Relaxed structures: Al0.875Ga0.125Sb/In0.875Al0.125As on GaSb(001)

Each layer is strained to the substrate's lattice, and an alloy is one quasirandom cell.

A superlattice of the two layers (Al24As24Ga3In21Sb24), relaxed in r2SCAN:
96
Lattice="8.6394 0 0 0 8.6394 0 0 0 36.4504" pbc="T T T"
Al 0.005 0.005 0.747
Al 4.314 0.006 0.789
Al 0.006 4.316 0.774
Ga 4.315 4.317 0.831
Sb 2.149 0.003 2.324
Sb 6.491 0.004 2.312
Sb 2.151 4.317 2.344
Sb 6.49 4.317 2.333
Al 2.158 2.155 3.885
Al 6.482 2.155 3.875
Al 2.158 6.486 3.877
Al 6.482 6.486 3.869
Sb 4.324 2.157 5.431
Sb 8.635 2.159 5.437
Sb 4.322 6.483 5.423
Sb 8.638 6.481 5.429
Al 4.323 4.324 6.98
Al 8.637 4.324 6.983
Al 4.323 8.636 6.983
Al 8.637 8.636 6.987
Sb 2.163 0 8.532
Sb 2.159 4.319 8.53
Sb 6.48 4.326 8.539
Sb 6.478 8.633 8.541
Al 2.159 2.16 10.084
Al 6.48 2.16 10.088
Al 2.158 6.479 10.08
Ga 6.478 6.478 10.084
Sb 0 2.15 11.639
Sb 4.319 2.164 11.633
Sb 4.325 6.476 11.625
Sb 8.632 6.488 11.629
Ga 4.322 4.323 13.165
Al 8.635 4.322 13.169
Al 4.324 8.637 13.178
Al 8.636 8.636 13.208
Sb 2.169 4.323 14.703
Sb 6.469 4.321 14.71
Sb 2.179 8.635 14.745
Sb 6.46 8.638 14.754
Al 2.188 2.178 16.275
Al 6.451 2.178 16.284
Al 2.188 6.461 16.283
Al 6.451 6.461 16.289
Sb 0.003 2.162 17.761
Sb 0.003 6.477 17.771
Sb 4.317 2.256 17.863
Sb 4.316 6.382 17.872
In 0.002 0.005 19.512
In 4.317 0.005 19.51
In 0.001 4.314 19.515
Al 4.316 4.314 19.541
As 2.254 4.307 20.947
As 6.383 4.314 20.931
As 2.16 0.013 21.027
As 6.479 0.006 21.013
In 2.176 2.178 22.538
In 6.464 2.179 22.505
In 2.175 6.463 22.491
In 6.463 6.462 22.484
As 8.62 2.168 24.031
As 4.322 6.48 24.01
As 8.635 6.469 23.982
As 4.34 2.16 24.059
In 4.346 4.342 25.539
In 8.612 4.34 25.531
In 4.344 8.618 25.545
In 8.612 8.617 25.538
As 2.167 0 27.024
As 2.158 4.321 26.994
As 6.48 4.424 27.092
As 6.468 8.535 27.119
In 2.183 2.177 28.513
In 6.461 2.175 28.512
In 2.18 6.464 28.514
Al 6.463 6.462 28.514
As 8.537 6.479 29.881
As 0.001 2.157 29.977
As 4.424 6.378 29.967
As 4.323 2.258 30.061
Al 4.341 4.34 31.423
In 8.62 4.344 31.431
In 4.341 8.614 31.43
In 8.618 8.612 31.436
As 2.265 4.343 32.81
As 6.374 4.325 32.857
As 2.163 8.62 32.912
As 6.476 8.637 32.961
In 2.184 2.189 34.367
In 6.457 2.19 34.414
In 2.184 6.452 34.407
In 6.456 6.452 34.426
As 0.013 2.18 35.906
As 0.006 6.461 35.925
As 4.307 2.17 35.954
As 4.314 6.472 35.974
